Relaxed structures from a DFT study of In on W's site at the 1/2⟨111⟩ edge dislocation in W (Im-3m)

They can include metastable forms and reference structures, such as a clean host or a free molecule. Learned potentials proposed many of the starting structures, and made any amorphous part.

The defect in the dipole's cell (InW608), relaxed in PBEsol with the first 429 atoms held:
609
Lattice="39.8148 0 0 0.4843 31.2347 -2.5757 0 0 7.7272" pbc="T T T"
W 19.298 15.622 -1.289
W 0.711 15.689 -1.291
W 3.355 15.82 -1.294
W 16.659 15.759 -1.286
W 6.01 15.929 -1.294
W 14.012 15.882 -1.284
W 8.679 15.984 -1.291
W 11.351 15.967 -1.287
W 0.592 20.234 -1.29
W 3.272 20.339 -1.292
W 16.762 20.297 -1.286
W 5.967 20.417 -1.292
W 11.377 20.444 -1.288
W 14.076 20.389 -1.286
W 8.672 20.455 -1.29
W 3.152 24.807 -1.289
W 16.925 24.777 -1.291
W 5.909 24.88 -1.291
W 8.663 24.918 -1.29
W 11.415 24.911 -1.289
W 14.168 24.861 -1.289
W 40.011 29.091 -1.287
W 3.028 29.21 -1.289
W 17.08 29.177 -1.29
W 5.849 29.31 -1.29
W 14.257 29.289 -1.29
W 8.653 29.368 -1.291
W 11.45 29.361 -1.29
W 5.374 9.097 -0.057
W 7.901 9.272 -0.063
W 0.574 0.068 -0.001
W 17.627 0.074 -0.002
W 3.426 0.197 -0.001
W 14.772 0.211 -0.003
W 6.273 0.311 -0.003
W 11.928 0.324 0
W 9.102 0.365 -0.002
W 26.237 4.12 -0.001
W 29.012 4.095 0
W 31.789 4.123 0.001
W 23.455 4.192 0
W 34.573 4.195 0
W 20.657 4.295 0.002
W 37.372 4.295 -0.003
W 0.37 4.408 -0.006
W 17.84 4.415 0.005
W 3.21 4.536 -0.01
W 14.991 4.553 0.006
W 6.105 4.687 -0.01
W 12.079 4.715 -0.001
W 9.093 4.819 0
W 23.569 8.638 -0.002
W 26.292 8.576 -0.002
W 29.019 8.553 -0.001
W 31.748 8.574 0.001
W 34.474 8.634 0.002
W 20.855 8.729 0.001
W 37.193 8.722 -0.002
W 18.154 8.838 0.008
W 39.901 8.827 -0.008
W 2.76 8.949 -0.023
W 15.489 8.968 0.026
W 10.375 9.293 0.041
W 29.024 13.022 -0.001
W 31.713 13.048 0.002
W 23.664 13.137 -0.005
W 26.338 13.055 -0.004
W 34.39 13.124 0.003
W 37.052 13.234 0.002
W 21.007 13.252 -0.003
W 18.364 13.384 -0.001
W 39.701 13.363 0
W 2.523 13.502 -0.004
W 15.731 13.528 0.002
W 5.157 13.643 -0.005
W 7.801 13.742 -0.004
W 13.098 13.666 0.002
W 10.452 13.753 0
W 18.472 17.949 0.001
W 39.592 17.923 -0.003
W 2.43 18.047 -0.005
W 5.097 18.148 -0.005
W 15.82 18.071 0.002
W 7.779 18.21 -0.003
W 10.468 18.217 0
W 13.151 18.166 0.002
W 18.644 22.481 -0.005
W 2.308 22.552 -0.002
W 5.031 22.632 -0.004
W 15.933 22.578 -0.001
W 7.758 22.681 -0.003
W 10.486 22.687 -0.001
W 13.212 22.651 0
W 18.875 26.91 -0.005
W 2.158 26.983 0
W 16.072 27.02 -0.002
W 4.952 27.076 -0.002
W 7.733 27.134 -0.003
W 10.508 27.145 -0.002
W 13.285 27.104 -0.001
W 38.972 31.217 -0.001
W 12.895 9.13 0.063
W 7.845 6.914 1.249
W 22.458 2.027 1.288
W 36.509 2.071 1.286
W 19.623 2.152 1.289
W 39.346 2.193 1.285
W 2.385 2.325 1.284
W 16.77 2.29 1.288
W 13.895 2.44 1.286
W 5.261 2.468 1.286
W 8.141 2.579 1.282
W 11.014 2.568 1.288
W 28.098 6.325 1.287
W 30.85 6.332 1.288
W 22.591 6.436 1.289
W 25.346 6.362 1.287
W 33.605 6.383 1.288
W 19.829 6.534 1.292
W 36.365 6.465 1.286
W 17.058 6.646 1.3
W 39.13 6.564 1.281
W 2.091 6.674 1.271
W 4.908 6.789 1.259
W 14.248 6.765 1.31
W 11.331 6.902 1.325
W 25.418 10.831 1.284
W 28.12 10.79 1.286
W 30.826 10.796 1.288
W 33.528 10.847 1.29
W 22.728 10.913 1.284
W 36.219 10.936 1.29
W 20.054 11.022 1.287
W 38.894 11.047 1.287
W 17.401 11.149 1.293
W 1.731 11.175 1.279
W 4.355 11.326 1.27
W 14.775 11.3 1.302
W 6.958 11.479 1.267
W 9.565 11.543 1.288
W 12.173 11.461 1.306
W 22.818 15.442 1.283
W 36.124 15.464 1.291
W 20.178 15.576 1.285
W 38.766 15.598 1.287
W 1.592 15.734 1.284
W 17.539 15.714 1.289
W 14.896 15.844 1.292
W 4.239 15.86 1.281
W 12.24 15.945 1.29
W 6.899 15.955 1.283
W 9.57 15.986 1.287
W 1.483 20.271 1.284
W 17.653 20.261 1.288
W 4.169 20.369 1.283
W 6.868 20.435 1.285
W 12.278 20.431 1.289
W 14.973 20.361 1.29
W 9.574 20.457 1.287
W 1.309 24.746 1.289
W 17.845 24.745 1.283
W 4.072 24.835 1.286
W 15.086 24.836 1.286
W 6.828 24.898 1.285
W 9.58 24.921 1.286
W 12.332 24.899 1.287
W 1.141 29.131 1.288
W 18.025 29.135 1.285
W 3.97 29.246 1.286
W 6.786 29.336 1.285
W 12.383 29.343 1.285
W 15.196 29.255 1.286
W 9.586 29.374 1.285
W 3.644 8.994 2.544
W 6.228 9.16 2.504
W 8.746 9.3 2.54
W 18.579 0.028 2.575
W 1.525 0.112 2.575
W 4.377 0.238 2.574
W 15.724 0.166 2.573
W 7.218 0.338 2.571
W 12.874 0.291 2.574
W 10.042 0.362 2.574
W 27.163 4.106 2.575
W 29.937 4.099 2.576
W 32.716 4.143 2.576
W 24.384 4.164 2.575
W 35.505 4.226 2.575
W 21.591 4.258 2.577
W 38.308 4.331 2.572
W 1.313 4.449 2.568
W 18.781 4.373 2.579
W 15.946 4.505 2.583
W 4.167 4.583 2.566
W 7.089 4.737 2.574
W 13.058 4.661 2.581
W 10.076 4.81 2.566
W 24.476 8.614 2.573
W 27.2 8.563 2.574
W 29.928 8.555 2.576
W 32.656 8.59 2.577
W 21.758 8.696 2.575
W 35.381 8.661 2.577
W 19.052 8.8 2.581
W 38.098 8.755 2.572
W 0.982 8.865 2.564
W 16.375 8.921 2.593
W 13.754 9.07 2.625
W 11.222 9.255 2.642
W 27.232 13.038 2.573
W 29.921 13.024 2.576
W 24.554 13.105 2.571
W 32.607 13.068 2.578
W 21.891 13.211 2.572
W 35.28 13.158 2.579
W 19.244 13.339 2.574
W 37.936 13.276 2.577
W 0.766 13.408 2.574
W 16.608 13.479 2.577
W 3.401 13.55 2.571
W 13.976 13.623 2.578
W 6.037 13.683 2.571
W 11.336 13.732 2.577
W 8.685 13.758 2.573
W 19.353 17.905 2.576
W 0.66 17.966 2.572
W 16.705 18.033 2.577
W 3.317 18.084 2.57
W 14.043 18.138 2.578
W 5.99 18.174 2.571
W 8.675 18.219 2.573
W 11.364 18.205 2.576
W 16.838 22.548 2.574
W 3.215 22.581 2.572
W 14.12 22.63 2.576
W 5.939 22.653 2.572
W 8.667 22.688 2.573
W 11.395 22.68 2.575
W 3.09 27.016 2.574
W 17.005 26.986 2.572
W 5.88 27.1 2.573
W 8.658 27.144 2.573
W 11.433 27.137 2.574
W 14.212 27.08 2.574
W 20.015 31.216 2.575
W 3.022 6.712 3.841
W 5.87 6.835 3.829
W 5.223 11.382 3.842
W 7.826 11.514 3.846
W 20.57 2.109 3.864
W 37.454 2.111 3.861
W 0.48 2.236 3.86
W 17.724 2.243 3.864
W 3.342 2.372 3.86
W 14.856 2.39 3.862
W 6.223 2.512 3.862
W 11.973 2.532 3.86
W 9.099 2.584 3.859
W 26.263 6.345 3.862
W 29.015 6.322 3.863
W 31.768 6.345 3.864
W 23.51 6.408 3.863
W 34.524 6.407 3.863
W 20.75 6.499 3.866
W 37.286 6.497 3.86
W 0.238 6.599 3.854
W 17.984 6.607 3.872
W 15.193 6.724 3.884
W 8.96 6.919 3.85
W 12.319 6.864 3.899
W 26.318 10.813 3.861
W 29.022 10.786 3.862
W 31.728 10.808 3.864
W 23.624 10.882 3.859
W 34.427 10.874 3.866
W 20.943 10.983 3.861
W 37.113 10.971 3.865
W 18.283 11.105 3.866
W 39.78 11.088 3.86
W 2.609 11.222 3.852
W 15.648 11.246 3.874
W 13.041 11.413 3.883
W 10.437 11.53 3.874
W 21.058 15.53 3.86
W 37.005 15.508 3.865
W 39.646 15.643 3.862
W 18.419 15.668 3.863
W 2.473 15.778 3.858
W 15.778 15.802 3.867
W 5.124 15.897 3.857
W 13.127 15.916 3.867
W 7.788 15.974 3.86
W 10.46 15.981 3.864
W 18.542 20.222 3.863
W 2.377 20.306 3.859
W 15.868 20.331 3.865
W 5.068 20.395 3.859
W 7.77 20.447 3.861
W 13.178 20.412 3.865
W 10.476 20.453 3.863
W 2.231 24.778 3.863
W 16.005 24.808 3.861
W 4.99 24.859 3.861
W 7.746 24.911 3.861
W 10.498 24.919 3.862
W 13.25 24.882 3.862
W 18.971 29.092 3.86
W 2.086 29.171 3.863
W 16.137 29.217 3.861
W 4.91 29.28 3.861
W 13.319 29.319 3.861
W 7.72 29.356 3.861
W 10.518 29.371 3.861
W 16.676 0.12 5.149
W 5.325 0.277 5.149
W 13.822 0.253 5.149
W 8.161 0.356 5.148
W 36.438 4.259 5.149
W 39.246 4.369 5.146
W 2.259 4.491 5.142
W 5.133 4.634 5.141
W 11.078 4.768 5.137
W 25.384 8.593 5.149
W 39.001 8.79 5.146
W 1.873 8.905 5.135
W 4.513 9.043 5.108
W 7.064 9.223 5.073
W 28.128 13.027 5.149
W 25.445 13.078 5.147
W 22.777 13.173 5.147
W 20.125 13.295 5.148
W 1.645 13.455 5.149
W 4.278 13.598 5.146
W 6.918 13.717 5.147
W 38.711 17.879 5.149
W 1.544 18.008 5.147
W 4.206 18.118 5.146
W 6.884 18.195 5.147
W 17.742 22.515 5.148
W 4.122 22.608 5.147
W 6.848 22.669 5.148
W 17.939 26.949 5.147
W 6.806 27.119 5.148
W 9.583 27.148 5.149
W 15.141 27.052 5.149
W 39.438 0.025 5.15
W 2.475 0.155 5.151
W 10.984 0.347 5.151
W 25.311 4.14 5.151
W 28.088 4.098 5.151
W 30.863 4.108 5.152
W 22.524 4.224 5.152
W 33.644 4.167 5.151
W 19.72 4.334 5.154
W 16.896 4.459 5.158
W 14.028 4.606 5.156
W 8.095 4.783 5.159
W 28.11 8.556 5.15
W 30.838 8.562 5.152
W 33.565 8.611 5.153
W 22.663 8.666 5.15
W 36.287 8.69 5.151
W 19.952 8.763 5.154
W 17.263 8.878 5.163
W 14.616 9.017 5.187
W 12.057 9.2 5.225
W 9.556 9.3 5.156
W 30.817 13.033 5.152
W 33.499 13.094 5.154
W 36.167 13.195 5.154
W 38.819 13.319 5.152
W 17.486 13.431 5.151
W 14.854 13.577 5.154
W 12.218 13.703 5.154
W 9.568 13.762 5.15
W 20.233 17.86 5.15
W 17.589 17.992 5.153
W 14.932 18.106 5.154
W 9.572 18.221 5.15
W 12.259 18.189 5.153
W 1.403 22.52 5.151
W 15.027 22.606 5.151
W 9.577 22.69 5.15
W 12.304 22.668 5.151
W 1.223 26.947 5.152
W 4.022 27.047 5.15
W 12.358 27.123 5.15
W 20.968 31.17 5.151
W 35.567 2.032 6.438
W 21.515 2.067 6.44
W 18.675 2.197 6.44
W 38.399 2.151 6.436
W 1.431 2.28 6.436
W 15.814 2.339 6.439
W 4.301 2.42 6.437
W 12.933 2.49 6.436
W 7.182 2.55 6.436
W 10.057 2.582 6.439
W 27.181 6.332 6.438
W 29.933 6.325 6.439
W 24.428 6.383 6.439
W 32.686 6.362 6.44
W 35.444 6.435 6.438
W 21.671 6.467 6.441
W 38.208 6.53 6.435
W 1.163 6.636 6.426
W 18.907 6.569 6.446
W 3.961 6.749 6.413
W 6.849 6.882 6.393
W 27.219 10.799 6.437
W 29.924 10.788 6.439
W 32.629 10.825 6.441
W 21.835 10.947 6.436
W 24.52 10.855 6.435
W 35.324 10.903 6.442
W 38.005 11.008 6.439
W 0.849 11.131 6.433
W 19.167 11.063 6.44
W 16.523 11.196 6.447
W 3.483 11.273 6.424
W 6.089 11.435 6.417
W 8.694 11.537 6.429
W 21.938 15.485 6.435
W 37.886 15.553 6.44
W 16.128 6.685 6.456
W 13.293 6.811 6.466
W 10.273 6.922 6.451
W 13.906 11.357 6.457
W 11.304 11.501 6.455
W 28.151 24.268 -1.358
W 27.296 19.745 -1.305
W 29.905 19.693 -1.282
W 32.514 19.8 -1.265
W 24.694 19.893 -1.307
W 22.074 20.047 -1.297
W 35.121 19.963 -1.276
W 37.752 20.109 -1.285
W 19.43 20.181 -1.29
W 25.261 24.437 -1.32
W 34.648 24.489 -1.271
W 22.452 24.558 -1.304
W 37.439 24.606 -1.276
W 0.39 24.713 -1.286
W 19.685 24.673 -1.297
W 28.526 28.656 -1.295
W 31.417 28.689 -1.291
W 25.651 28.762 -1.287
W 34.297 28.823 -1.287
W 22.769 28.913 -1.291
W 19.917 29.049 -1.291
W 37.165 28.964 -1.286
W 31.788 24.357 -1.246
W 26.547 22.058 -0.061
W 30.546 26.519 -0.057
W 26.379 17.54 -0.005
W 29.029 17.478 0
W 31.682 17.519 0.002
W 34.321 17.639 0.003
W 23.743 17.668 -0.005
W 21.112 17.813 -0.002
W 36.954 17.783 0.001
W 29.052 21.922 -0.015
W 23.979 22.226 -0.031
W 34.105 22.185 0.035
W 36.733 22.334 0.013
W 21.331 22.365 -0.011
W 39.415 22.451 0.003
W 27.475 26.477 0.005
W 33.478 26.61 0.01
W 24.538 26.654 -0.012
W 21.689 26.788 -0.008
W 36.341 26.751 0.007
W 39.167 26.874 0.003
W 27.608 30.897 -0.002
W 30.433 30.882 0.002
W 24.766 30.998 0.001
W 33.267 30.962 -0.001
W 21.915 31.128 0.001
W 36.12 31.088 -0.002
W 31.561 22 0.062
W 25.277 1.927 1.288
W 28.079 1.872 1.289
W 30.874 1.887 1.288
W 33.685 1.963 1.289
W 25.469 15.328 1.282
W 28.135 15.261 1.285
W 30.808 15.266 1.29
W 33.474 15.342 1.293
W 28.164 19.713 1.271
W 30.781 19.719 1.307
W 25.559 19.832 1.267
W 33.385 19.846 1.308
W 22.949 19.997 1.276
W 35.997 20.013 1.298
W 20.314 20.138 1.284
W 38.635 20.152 1.289
In 29.498 24.331 1.283
W 26.183 24.38 1.256
W 32.787 24.389 1.319
W 23.387 24.521 1.266
W 35.58 24.529 1.307
W 20.604 24.636 1.279
W 38.364 24.643 1.294
W 26.601 28.727 1.281
W 29.489 28.66 1.288
W 32.38 28.733 1.294
W 23.725 28.866 1.285
W 35.256 28.872 1.29
W 20.865 29.004 1.285
W 38.116 29.007 1.289
W 27.382 21.988 2.516
W 24.843 22.172 2.537
W 27.261 17.51 2.573
W 29.914 17.48 2.575
W 24.622 17.623 2.571
W 32.564 17.552 2.579
W 35.2 17.686 2.579
W 21.989 17.765 2.573
W 37.833 17.831 2.575
W 29.889 21.925 2.6
W 32.398 22.07 2.636
W 34.972 22.238 2.604
W 22.22 22.322 2.56
W 19.543 22.442 2.57
W 37.625 22.376 2.584
W 0.502 22.486 2.578
W 28.432 26.512 2.632
W 31.5 26.482 2.571
W 25.497 26.603 2.564
W 22.634 26.744 2.566
W 34.437 26.662 2.586
W 37.285 26.793 2.581
W 19.809 26.872 2.57
W 40.104 26.912 2.578
W 28.551 30.88 2.574
W 31.375 30.9 2.578
W 25.718 30.957 2.577
W 34.22 31.003 2.575
W 22.866 31.084 2.576
W 37.071 31.131 2.574
W 26.43 19.788 3.841
W 23.824 19.947 3.85
W 27.182 24.349 3.821
W 24.319 24.481 3.846
W 21.527 24.598 3.849
W 26.211 1.903 3.864
W 29.01 1.869 3.864
W 31.809 1.905 3.864
W 23.399 1.992 3.863
W 34.623 1.995 3.864
W 26.357 15.3 3.857
W 29.026 15.255 3.862
W 31.698 15.285 3.867
W 23.701 15.401 3.858
W 34.359 15.379 3.869
W 29.04 19.69 3.859
W 31.647 19.754 3.882
W 34.251 19.908 3.881
W 21.195 20.094 3.857
W 36.874 20.063 3.87
W 39.521 20.194 3.863
W 30.822 24.272 3.933
W 33.707 24.445 3.894
W 36.515 24.567 3.877
W 18.763 24.709 3.858
W 39.284 24.678 3.869
W 27.564 28.683 3.867
W 30.454 28.658 3.871
W 24.684 28.817 3.862
W 33.329 28.768 3.862
W 36.212 28.919 3.865
W 21.817 28.959 3.86
W 39.064 29.049 3.865
W 28.144 17.488 5.149
W 25.499 17.58 5.147
W 22.867 17.718 5.147
W 28.228 21.939 5.092
W 25.707 22.12 5.102
W 23.104 22.277 5.13
W 20.44 22.403 5.142
W 23.583 26.701 5.143
W 20.748 26.831 5.144
W 32.324 30.934 5.15
W 35.169 31.044 5.149
W 30.799 17.494 5.154
W 33.444 17.594 5.155
W 36.077 17.736 5.154
W 30.714 21.948 5.216
W 33.239 22.133 5.199
W 35.848 22.29 5.17
W 38.516 22.414 5.158
W 29.488 26.387 5.151
W 26.472 26.543 5.151
W 32.503 26.55 5.152
W 35.392 26.708 5.159
W 38.227 26.835 5.156
W 26.66 30.93 5.153
W 29.492 30.869 5.151
W 23.818 31.039 5.153
W 38.023 31.174 5.15
W 27.146 1.885 6.44
W 29.94 1.873 6.439
W 32.744 1.93 6.439
W 24.337 1.959 6.438
W 27.245 15.276 6.435
W 29.917 15.257 6.439
W 32.586 15.312 6.445
W 24.584 15.363 6.433
W 35.242 15.419 6.444
